Relaxed structures: Im-3m Nb(110) on Cm B4C(010)

15 cells of Nb(110) on 3 of B4C(010), with [1-11] along [100]; the film is strained by +2.9% and −2.1% in the plane and −0.5% along its normal. The learned potential PET-MAD placed the film on the substrate, for up to three pairs of terminations. DFT then relaxed up to 6 Å on each side of the interface, with the rest of the substrate held and the rest of the film rigid, and the same atoms of each slab alone.

The strained slab of Im-3m Nb(110) alone (Nb75), relaxed in r2SCAN+rVV10:
75
Lattice="-4.2107 7.6664 0 -10.9132 -7.6664 0 0 0 22.4" pbc="T T F"
Nb -11.023 -5.464 6.601
Nb -5.815 -3.931 6.602
Nb -9.12 -3.418 6.602
Nb -12.426 -2.91 6.601
Nb -3.912 -1.888 6.601
Nb -7.219 -1.375 6.601
Nb -10.524 -0.863 6.601
Nb -13.829 -0.353 6.602
Nb -2.011 0.158 6.602
Nb -5.317 0.669 6.602
Nb -8.622 1.179 6.601
Nb -11.927 1.69 6.601
Nb -3.414 2.715 6.601
Nb -6.719 3.226 6.601
Nb -4.817 5.266 6.601
Nb -9.364 -5.719 8.858
Nb -7.462 -3.674 8.858
Nb -10.767 -3.163 8.858
Nb -5.56 -1.63 8.858
Nb -8.866 -1.119 8.858
Nb -12.171 -0.608 8.858
Nb -0.353 -0.097 8.858
Nb -3.658 0.414 8.858
Nb -6.964 0.925 8.858
Nb -10.269 1.436 8.858
Nb -1.756 2.459 8.858
Nb -5.062 2.97 8.858
Nb -8.367 3.481 8.858
Nb -3.16 5.014 8.858
Nb -6.465 5.525 8.858
Nb -11.012 -5.463 11.2
Nb -5.805 -3.93 11.2
Nb -9.111 -3.419 11.2
Nb -12.416 -2.908 11.2
Nb -3.903 -1.886 11.2
Nb -7.209 -1.375 11.2
Nb -10.514 -0.864 11.2
Nb -13.82 -0.352 11.2
Nb -2.001 0.159 11.2
Nb -5.307 0.67 11.2
Nb -8.612 1.181 11.2
Nb -11.918 1.692 11.2
Nb -3.405 2.714 11.2
Nb -6.71 3.225 11.2
Nb -4.808 5.27 11.2
Nb -9.361 -5.717 13.537
Nb -7.459 -3.672 13.537
Nb -10.764 -3.161 13.537
Nb -5.557 -1.628 13.537
Nb -8.863 -1.117 13.537
Nb -12.168 -0.606 13.537
Nb -0.35 -0.095 13.537
Nb -3.655 0.416 13.537
Nb -6.961 0.927 13.537
Nb -10.266 1.438 13.537
Nb -1.753 2.461 13.537
Nb -5.059 2.972 13.537
Nb -8.364 3.483 13.537
Nb -3.157 5.016 13.537
Nb -6.462 5.527 13.537
Nb -11.018 -5.459 15.752
Nb -5.811 -3.926 15.752
Nb -9.116 -3.415 15.752
Nb -12.422 -2.904 15.752
Nb -3.909 -1.881 15.752
Nb -7.214 -1.37 15.752
Nb -10.52 -0.859 15.752
Nb -13.825 -0.348 15.752
Nb -2.007 0.163 15.752
Nb -5.312 0.674 15.752
Nb -8.618 1.185 15.752
Nb -11.923 1.696 15.752
Nb -3.41 2.719 15.752
Nb -6.716 3.23 15.752
Nb -4.814 5.274 15.752

The interface (B216C54Nb75), relaxed in r2SCAN+rVV10:
345
Lattice="-4.2107 7.6664 0 -10.9132 -7.6664 0 0 0 40.32" pbc="T T F"
B -13.189 0.155 6.538
B -8.148 0.155 6.538
B -3.107 0.155 6.538
B -9.268 -6 6.786
B -8.437 1.666 6.786
B -3.396 1.666 6.786
B -10.441 -7.148 7.167
B -9.61 0.518 7.167
B -4.569 0.518 7.167
B -13.008 -1.323 7.279
B -7.966 -1.323 7.279
B -2.925 -1.323 7.279
B -12.078 1.213 7.631
B -7.037 1.213 7.631
B -1.996 1.213 7.631
C -8.681 -5.173 7.931
C -7.85 2.494 7.931
C -2.809 2.494 7.931
C -10.808 0.466 8.023
C -5.767 0.466 8.023
C -0.726 0.466 8.023
B -8.012 -3.769 8.087
C -8.864 -2.376 8.084
C -3.822 -2.376 8.084
B -11.478 -1.01 8.076
B -6.437 -1.01 8.076
B -7.182 3.897 8.087
B -2.14 3.897 8.087
C -2.992 5.29 8.084
B -5.606 6.657 8.076
B -10.519 -2.452 8.196
B -5.477 -2.452 8.196
B -4.647 5.214 8.196
B -11.523 -3.641 8.96
B -6.482 -3.641 8.96
B -12.99 -1.131 9.032
B -7.948 -1.131 9.032
B -2.907 -1.131 9.032
B -5.651 4.025 8.96
B -10.9 -6.654 9.381
B -9.35 -5.713 9.371
B -10.07 1.012 9.381
B -5.028 1.012 9.381
B -8.519 1.953 9.371
B -3.478 1.953 9.371
B -12.992 -2.816 9.539
B -7.951 -2.816 9.539
B -11.523 -1.926 9.548
B -6.482 -1.926 9.548
B -7.12 4.85 9.539
B -5.651 5.741 9.548
B -10.898 -4.936 9.902
B -13.591 0.205 9.918
B -8.549 0.205 9.918
B -3.508 0.205 9.918
B -10.067 2.73 9.902
B -5.026 2.73 9.902
B -10.919 -7.652 10.827
B -9.344 -4.74 10.824
B -10.089 0.014 10.827
B -5.047 0.014 10.827
B -12.58 1.423 10.807
B -7.539 1.423 10.807
B -2.498 1.423 10.807
C -10.943 1.492 10.807
C -5.902 1.492 10.807
C -0.86 1.492 10.807
B -8.513 2.927 10.824
B -3.472 2.927 10.824
C -8.681 -3.299 10.866
B -9.756 -2.356 10.868
B -4.714 -2.356 10.868
C -10.805 -1.384 10.856
C -5.764 -1.384 10.856
C -7.85 4.367 10.866
C -2.809 4.367 10.866
B -3.884 5.31 10.868
C -4.933 6.282 10.856
B -10.883 -4.933 11.726
B -13.594 0.189 11.734
B -8.553 0.189 11.734
B -3.511 0.189 11.734
B -10.053 2.734 11.726
B -5.011 2.734 11.726
B -9.377 -5.744 12.248
B -12.98 -2.817 12.185
B -7.939 -2.817 12.185
B -11.483 -1.911 12.199
B -6.441 -1.911 12.199
B -8.547 1.923 12.248
B -3.506 1.923 12.248
B -7.108 4.849 12.185
B -5.611 5.756 12.199
B -10.874 -6.65 12.262
B -10.044 1.016 12.262
B -5.003 1.016 12.262
B -11.489 -3.645 12.713
B -6.447 -3.645 12.713
B -12.989 -1.1 12.721
B -7.947 -1.1 12.721
B -2.906 -1.1 12.721
B -5.617 4.022 12.713
C -8.718 -5.231 13.621
B -7.978 -3.835 13.621
B -10.486 -2.415 13.621
B -5.445 -2.415 13.621
C -8.833 -2.328 13.621
C -3.792 -2.328 13.621
B -11.45 -0.895 13.621
B -6.409 -0.895 13.621
B -1.368 -0.895 13.621
C -10.776 0.557 13.621
C -5.735 0.557 13.621
C -0.693 0.557 13.621
B -11.865 1.486 13.621
B -6.824 1.486 13.621
B -1.782 1.486 13.621
C -7.887 2.435 13.621
C -2.846 2.435 13.621
B -7.147 3.832 13.621
B -2.106 3.832 13.621
B -4.614 5.252 13.621
C -2.962 5.339 13.621
B -11.489 -3.645 14.53
B -6.447 -3.645 14.53
B -12.989 -1.1 14.522
B -7.947 -1.1 14.522
B -2.906 -1.1 14.522
B -5.617 4.022 14.53
B -10.874 -6.65 14.981
B -9.377 -5.744 14.995
B -11.483 -1.911 15.044
B -6.441 -1.911 15.044
B -10.044 1.016 14.981
B -5.003 1.016 14.981
B -8.547 1.923 14.995
B -3.506 1.923 14.995
B -5.611 5.756 15.044
B -12.98 -2.817 15.058
B -7.939 -2.817 15.058
B -7.108 4.849 15.058
B -10.883 -4.933 15.517
B -13.594 0.189 15.508
B -8.553 0.189 15.508
B -3.511 0.189 15.508
B -10.053 2.734 15.517
B -5.011 2.734 15.517
B -9.345 -4.728 16.417
C -8.671 -3.277 16.417
B -9.759 -2.347 16.417
B -4.718 -2.347 16.417
C -10.823 -1.398 16.417
C -5.782 -1.398 16.417
B -10.083 -0.002 16.417
B -5.042 -0.002 16.417
B -12.591 1.418 16.417
B -7.55 1.418 16.417
B -2.509 1.418 16.417
C -10.939 1.506 16.417
C -5.897 1.506 16.417
C -0.856 1.506 16.417
B -8.514 2.938 16.417
B -3.473 2.938 16.417
C -7.84 4.39 16.417
C -2.799 4.39 16.417
B -3.888 5.319 16.417
C -4.951 6.268 16.417
B -4.211 7.665 16.417
B -10.883 -4.933 17.317
B -13.594 0.189 17.326
B -8.553 0.189 17.326
B -3.511 0.189 17.326
B -10.053 2.734 17.317
B -5.011 2.734 17.317
B -9.377 -5.744 17.84
B -12.98 -2.817 17.777
B -7.939 -2.817 17.777
B -11.483 -1.911 17.79
B -6.441 -1.911 17.79
B -8.547 1.923 17.84
B -3.506 1.923 17.84
B -7.108 4.849 17.777
B -5.611 5.756 17.79
B -10.874 -6.65 17.854
B -10.044 1.016 17.854
B -5.003 1.016 17.854
B -11.489 -3.645 18.304
B -6.447 -3.645 18.304
B -12.989 -1.1 18.313
B -7.947 -1.1 18.313
B -2.906 -1.1 18.313
B -5.617 4.022 18.304
C -8.711 -5.253 19.213
B -7.97 -3.851 19.206
B -10.48 -2.422 19.21
B -5.442 -2.406 19.214
C -8.834 -2.337 19.216
C -3.803 -2.305 19.176
B -11.459 -0.908 19.21
B -6.411 -0.894 19.216
B -1.375 -0.898 19.224
C -10.766 0.528 19.172
C -0.688 0.535 19.199
C -5.713 0.554 19.243
B -11.855 1.464 19.214
B -6.8 1.484 19.231
B -1.777 1.468 19.246
C -7.867 2.432 19.207
B -7.152 3.836 19.186
B -2.105 3.819 19.223
B -4.617 5.255 19.229
C -2.966 5.332 19.242
C -2.849 2.414 19.264
B -11.47 -3.652 20.099
B -6.421 -3.65 20.106
B -7.941 -1.125 20.127
B -2.917 -1.062 20.134
B -5.642 4.053 20.079
B -12.991 -1.116 20.161
B -9.983 0.973 20.471
B -10.89 -6.707 20.562
B -9.382 -5.795 20.573
B -7.924 -2.851 20.627
B -12.952 -2.831 20.65
B -11.462 -1.932 20.632
B -6.437 -1.887 20.638
B -5.01 1.017 20.641
B -8.494 1.875 20.584
B -7.189 4.892 20.565
B -3.527 1.952 20.675
B -5.622 5.747 20.658
B -10.892 -4.987 21.024
B -10.055 2.652 21.024
B -5.013 2.809 21.041
B -8.512 0.161 21.137
B -13.619 0.158 21.196
B -3.549 0.196 21.206
B -10.087 -0.058 21.8
C -10.937 1.377 21.828
C -8.004 4.423 21.812
C -10.672 -1.489 21.919
B -12.534 1.367 21.903
C -0.945 1.478 21.889
C -8.561 -3.432 21.983
C -5.892 -1.297 22.013
B -7.523 1.436 22.034
C -5.922 1.544 22.032
B -8.546 2.893 21.995
B -9.376 -4.836 22.065
B -0.029 0.003 22.08
B -2.552 1.395 22.062
C -2.582 4.428 22.1
C -4.934 6.193 22.082
B -5.071 0.081 22.171
B -3.589 3.005 22.172
B -9.532 -2.339 22.394
B -4.828 -2.276 22.575
B -3.913 5.127 22.588
B -10.984 -5.13 22.732
B -5.394 3.031 22.677
B -10.084 2.366 22.812
B -7.03 3.645 22.794
B -7.415 -3.586 22.992
B -6.128 6.097 23.094
B -6.44 -2.201 23.236
B -7.536 5.2 23.22
B -12.269 -3.387 23.288
B -10.873 -2.185 23.371
B -13.444 -2.092 23.379
B -5.891 -3.783 23.507
Nb -6.928 -0.1 23.902
Nb -13.514 0.776 23.886
Nb -3.436 -0.38 24.039
Nb -10.144 0.177 24.029
Nb -1.479 1.459 24.282
Nb -4.943 1.712 24.37
Nb -8.323 2.366 24.396
Nb -4.392 6.443 24.419
Nb -8.549 -2.3 24.526
Nb -10.549 -4.204 24.637
Nb -6.152 4.264 24.703
Nb -7.341 -5.083 24.787
Nb -3.105 3.744 24.782
Nb -12.128 -1.686 25.03
Nb -5.041 -2.518 25.053
Nb -8.423 0.038 26.739
Nb -10.842 -6.639 26.807
Nb -1.828 -0.914 26.841
Nb -6.567 1.975 26.837
Nb -5.139 -0.375 26.863
Nb -11.72 0.565 26.901
Nb -3.215 1.511 26.854
Nb -9.819 2.571 26.928
Nb -8.947 -4.596 26.975
Nb -12.246 -4.117 26.978
Nb -7.058 -2.51 26.986
Nb -10.25 -2 26.982
Nb -13.728 -1.495 27.039
Nb -4.632 4.056 26.977
Nb -7.833 4.561 27.083
Nb -7.282 -4.841 29.227
Nb -10.587 -4.33 29.227
Nb -5.38 -2.797 29.227
Nb -8.685 -2.286 29.227
Nb -11.991 -1.774 29.227
Nb -3.478 -0.752 29.227
Nb -6.783 -0.241 29.227
Nb -10.089 0.27 29.227
Nb -13.394 0.781 29.227
Nb -1.576 1.292 29.227
Nb -4.881 1.803 29.227
Nb -8.187 2.314 29.227
Nb -2.98 3.848 29.227
Nb -6.285 4.359 29.227
Nb -4.383 6.403 29.227
Nb -10.838 -6.628 31.564
Nb -8.936 -4.583 31.564
Nb -12.241 -4.072 31.564
Nb -7.034 -2.539 31.564
Nb -10.339 -2.028 31.564
Nb -13.645 -1.517 31.564
Nb -1.826 -1.006 31.564
Nb -5.132 -0.495 31.564
Nb -8.437 0.016 31.564
Nb -11.743 0.528 31.564
Nb -3.23 1.55 31.564
Nb -6.535 2.061 31.564
Nb -9.841 2.572 31.564
Nb -4.634 4.105 31.564
Nb -7.939 4.616 31.564
Nb -7.287 -4.837 33.779
Nb -10.593 -4.325 33.779
Nb -5.385 -2.792 33.779
Nb -8.691 -2.281 33.779
Nb -11.996 -1.77 33.779
Nb -3.483 -0.748 33.779
Nb -6.789 -0.237 33.779
Nb -10.095 0.274 33.779
Nb -13.4 0.785 33.779
Nb -1.582 1.297 33.779
Nb -4.887 1.808 33.779
Nb -8.193 2.319 33.779
Nb -2.985 3.852 33.779
Nb -6.291 4.363 33.779
Nb -4.389 6.407 33.779
